Relaxed structures from a DFT study of interstitial C at the asymmetric 53° grain boundary (12 -10 -2 3)/(-4 -6 10 13) in hcp Ru

They can include metastable forms and reference structures, such as a clean host or a free molecule. Learned potentials proposed many of the starting structures, and made any amorphous part.

The boundary with its guests taken out again (Ru286), relaxed in r2SCAN:
286
Lattice="11.129 0 0.008 1.6223 11.665 0.0006 -3.8739 6.0089 30.2237" pbc="T T T"
Ru 1.307 0.129 0.119
Ru 9.812 6.754 0.093
Ru 8.185 1.976 0.27
Ru 1.295 7.015 0.345
Ru 10.804 2.24 0.524
Ru 8.175 8.871 0.523
Ru 6.546 4.09 0.677
Ru 10.783 9.12 0.755
Ru 9.16 4.345 0.916
Ru 6.522 10.978 0.922
Ru 4.903 6.186 1.132
Ru 9.146 11.231 1.185
Ru 3.267 1.408 1.305
Ru 7.527 6.457 1.371
Ru 5.877 1.679 1.562
Ru 3.246 8.32 1.576
Ru 1.656 3.531 1.736
Ru 5.87 8.577 1.78
Ru 4.285 3.76 1.978
Ru 1.611 10.411 1.966
Ru 11.129 5.642 2.172
Ru 4.231 10.676 2.241
Ru 9.501 0.843 2.346
Ru 2.616 5.906 2.442
Ru 0.99 1.12 2.601
Ru 9.501 7.748 2.632
Ru 7.838 2.966 2.774
Ru 0.97 8.011 2.866
Ru 10.483 3.247 3.004
Ru 7.842 9.856 3.036
Ru 6.256 5.044 3.209
Ru 10.462 10.109 3.282
Ru 8.875 5.292 3.423
Ru 6.19 11.966 3.448
Ru 4.576 7.189 3.624
Ru 8.774 12.226 3.618
Ru 2.956 2.361 3.801
Ru 7.17 7.489 3.814
Ru 5.579 2.622 4.083
Ru 2.888 9.28 4.111
Ru 1.339 4.501 4.271
Ru 5.53 9.538 4.314
Ru 3.994 4.778 4.399
Ru 1.263 11.39 4.396
Ru 9.129 1.865 4.675
Ru 10.876 6.621 4.707
Ru 3.855 11.647 4.749
Ru 0.642 2.119 5.013
Ru 2.293 6.862 4.952
Ru 9.145 8.779 5.104
Ru 7.555 3.874 5.357
Ru 0.602 9.007 5.529
Ru 7.452 10.862 5.506
Ru 10.185 4.208 5.577
Ru 5.935 6.059 5.644
Ru 8.507 6.362 5.639
Ru 10.011 11.173 5.667
Ru 4.245 1.24 5.941
Ru 4.246 8.099 6.041
Ru 2.836 3.343 6.153
Ru 6.932 8.516 6.511
Ru 5.383 3.529 6.67
Ru 2.061 12.063 6.731
Ru 3.77 5.563 6.826
Ru 5.008 10.401 6.785
Ru 8.445 13.012 6.82
Ru 1.22 5.275 6.882
Ru 9.359 1.86 7.028
Ru 2.443 9.624 7.249
Ru 10.132 6.355 7.426
Ru 7.509 5.967 7.762
Ru 11.222 10.809 7.755
Ru 1.576 2.417 7.86
Ru 8.554 10.514 7.853
Ru 5.286 7.222 8.101
Ru -0.648 3.841 8.164
Ru 2.589 7.157 8.223
Ru 7.808 3.516 8.275
Ru 6.326 11.889 8.342
Ru 0.312 8.357 8.427
Ru 3.667 11.645 8.602
Ru 5.508 4.772 8.848
Ru 8.797 8.077 8.768
Ru 2.897 4.499 8.988
Ru 6.56 9.369 9.089
Ru 9.817 12.579 9.138
Ru 1.288 12.825 9.061
Ru 0.702 5.786 9.434
Ru 3.962 9.094 9.391
Ru 5.921 2.223 9.483
Ru 9.211 5.49 9.692
Ru 3.274 1.989 9.806
Ru 1.709 10.33 9.809
Ru 10.205 10.046 10.005
Ru 6.899 6.778 10.09
Ru 0.987 3.231 10.224
Ru 4.235 6.53 10.304
Ru 7.885 11.308 10.374
Ru 9.477 2.958 10.451
Ru 1.963 7.804 10.634
Ru 5.289 11.078 10.653
Ru 7.207 4.213 10.841
Ru 10.475 7.528 10.849
Ru 4.608 3.942 11.082
Ru 2.967 12.338 11.075
Ru 8.201 8.792 11.219
Ru 0.347 12.05 11.306
Ru 2.31 5.214 11.473
Ru 5.581 8.539 11.496
Ru 9.169 13.328 11.603
Ru -0.306 4.964 11.735
Ru 3.323 9.784 11.858
Ru 6.563 13.077 11.888
Ru 8.542 6.227 12.111
Ru 0.675 9.526 12.12
Ru 2.65 2.669 12.287
Ru 5.918 5.963 12.347
Ru 9.509 10.778 12.496
Ru 1.644 14.079 12.536
Ru 3.619 7.24 12.721
Ru 6.909 10.53 12.723
Ru 8.867 3.667 12.91
Ru 0.999 6.976 12.955
Ru 4.618 11.791 13.117
Ru 6.244 3.419 13.154
Ru 9.84 8.239 13.324
Ru 1.986 11.524 13.365
Ru 3.951 4.68 13.552
Ru 7.22 7.982 13.569
Ru -0.322 12.794 13.748
Ru 1.35 4.414 13.786
Ru 4.938 9.242 13.954
Ru 8.209 12.539 13.967
Ru -0.947 5.682 14.178
Ru 2.315 8.983 14.198
Ru 7.566 5.424 14.415
Ru 5.917 13.796 14.354
Ru 0.026 10.24 14.575
Ru 3.289 13.536 14.614
Ru 5.262 6.685 14.794
Ru 8.538 9.982 14.82
Ru -0.619 3.135 14.991
Ru 2.643 6.429 15.033
Ru 6.256 11.244 15.194
Ru 9.518 14.538 15.235
Ru 0.361 7.691 15.407
Ru 3.637 10.987 15.433
Ru 5.61 4.136 15.613
Ru 8.873 7.433 15.652
Ru 1.333 12.249 15.812
Ru 2.982 3.876 15.873
Ru 6.584 8.69 16.029
Ru 9.846 11.991 16.049
Ru 0.69 5.134 16.26
Ru 3.961 8.43 16.273
Ru 7.549 13.259 16.441
Ru 9.221 4.878 16.479
Ru 1.679 9.69 16.658
Ru 4.948 12.992 16.675
Ru 6.913 6.149 16.862
Ru -0.941 9.433 16.903
Ru 4.281 5.882 17.11
Ru 2.655 14.253 17.073
Ru 7.9 10.697 17.272
Ru 0.032 14.005 17.317
Ru 1.99 7.143 17.504
Ru 5.28 10.433 17.505
Ru 7.255 3.593 17.691
Ru -0.61 6.894 17.73
Ru 2.981 11.71 17.88
Ru 6.249 15.003 17.94
Ru 8.224 8.147 18.107
Ru 0.357 11.445 18.116
Ru 2.336 4.596 18.338
Ru 5.576 7.888 18.369
Ru 9.205 12.709 18.491
Ru -0.27 4.345 18.624
Ru 3.318 9.133 18.73
Ru 6.589 12.459 18.753
Ru 8.552 5.622 18.921
Ru 0.698 8.881 19.008
Ru 4.291 13.731 19.145
Ru 5.932 5.334 19.152
Ru -1.576 10.145 19.378
Ru 1.692 13.459 19.386
Ru 3.61 6.595 19.573
Ru 6.936 9.869 19.592
Ru -0.578 14.714 19.776
Ru 1.014 6.365 19.852
Ru 4.664 11.143 19.923
Ru 7.912 14.442 20.003
Ru 2 10.895 20.137
Ru -1.306 7.627 20.222
Ru 7.19 7.342 20.418
Ru 5.625 15.684 20.42
Ru -0.312 12.183 20.535
Ru 2.978 15.449 20.744
Ru 4.937 8.578 20.836
Ru 8.197 11.886 20.792
Ru -0.918 5.094 21.089
Ru 2.339 8.303 21.137
Ru 7.611 4.847 21.165
Ru 6.002 13.173 21.239
Ru 3.391 12.901 21.378
Ru 0.102 9.596 21.459
Ru 5.232 6.027 21.625
Ru 8.586 9.316 21.799
Ru 2.572 5.784 21.885
Ru 6.31 10.515 22.004
Ru 1.091 14.157 21.951
Ru 3.613 10.451 22.126
Ru 9.547 13.831 22.063
Ru 0.345 7.159 22.374
Ru 7.323 15.256 22.366
Ru -2.323 6.863 22.472
Ru 1.39 11.705 22.465
Ru -1.233 11.318 22.801
Ru 6.456 8.049 22.978
Ru -0.46 15.812 23.199
Ru 7.679 12.398 23.345
Ru 0.454 4.661 23.407
Ru 3.891 7.271 23.442
Ru 5.129 12.11 23.4
Ru 6.838 5.61 23.495
Ru 3.516 14.144 23.557
Ru 1.967 9.156 23.715
Ru 6.063 14.329 24.073
Ru 4.653 9.573 24.186
Ru 4.654 16.433 24.286
Ru -1.112 6.5 24.56
Ru 0.392 11.311 24.587
Ru 2.964 11.614 24.582
Ru -1.286 13.465 24.65
Ru 1.446 6.811 24.721
Ru 8.297 8.665 24.697
Ru 1.344 13.799 24.87
Ru -0.246 8.893 25.123
Ru 8.257 15.553 25.214
Ru 6.605 10.81 25.275
Ru 5.044 6.025 25.478
Ru -1.977 11.052 25.519
Ru -0.23 15.807 25.552
Ru 7.636 6.283 25.831
Ru 4.905 12.894 25.827
Ru 3.369 8.134 25.912
Ru 7.56 13.172 25.956
Ru 6.011 8.393 26.116
Ru 3.32 15.05 26.144
Ru 1.729 10.184 26.413
Ru 5.943 15.311 26.426
Ru 0.125 5.446 26.609
Ru 4.323 10.483 26.603
Ru 2.709 5.706 26.779
Ru 0.024 12.38 26.804
Ru -1.564 7.564 26.945
Ru 2.643 12.629 27.018
Ru 1.057 7.816 27.19
Ru -1.584 14.425 27.222
Ru 7.929 9.661 27.36
Ru 1.06 14.707 27.453
Ru -0.602 9.925 27.595
Ru 7.909 16.552 27.626
Ru 6.283 11.767 27.785
Ru -0.602 16.83 27.881
Ru 4.668 6.996 27.985
Ru -2.23 12.031 28.055
Ru 4.614 13.912 28.249
Ru 7.288 7.261 28.261
Ru 3.029 9.095 28.446
Ru 7.243 14.142 28.491
Ru 5.653 9.352 28.65
Ru 3.022 15.994 28.665
Ru 1.372 11.216 28.856
Ru 5.632 16.265 28.921
Ru -0.247 6.442 29.042
Ru 3.996 11.486 29.095
Ru 2.376 6.695 29.305
Ru -0.261 13.328 29.311
Ru -1.884 8.552 29.472
Ru 2.353 13.583 29.55
Ru 0.724 8.802 29.704
Ru -1.905 15.432 29.703
Ru 7.604 10.657 29.882
Ru 0.714 15.696 29.957
Ru -0.913 10.918 30.134
Ru 7.592 17.543 30.108
